Relaxed crystal structures

NaCrVF6 (P42nm), relaxed in PBE:
{"group": "P4_2nm", "cell": {"a": 4.864, "c": 9.62}, "sites": [["Na", "2a", 0, 0, 0], ["V", "2a", 0, 0, 0.3301], ["Cr", "2a", 0, 0, 0.6682], ["F", "4c", 0.322, 0.322, 0.0033], ["F", "4c", 0.2978, 0.2978, 0.3179], ["F", "4c", 0.2906, 0.2906, 0.6785]]}

NaMnCrF6 (P42nm), relaxed in PBE:
{"group": "P4_2nm", "cell": {"a": 4.92, "c": 9.718}, "sites": [["Na", "2a", 0, 0, 0], ["Mn", "2a", 0, 0, 0.3294], ["Cr", "2a", 0, 0, 0.667], ["F", "4c", 0.3224, 0.3224, 0.0131], ["F", "4c", 0.3047, 0.3047, 0.3095], ["F", "4c", 0.2786, 0.2786, 0.676]]}
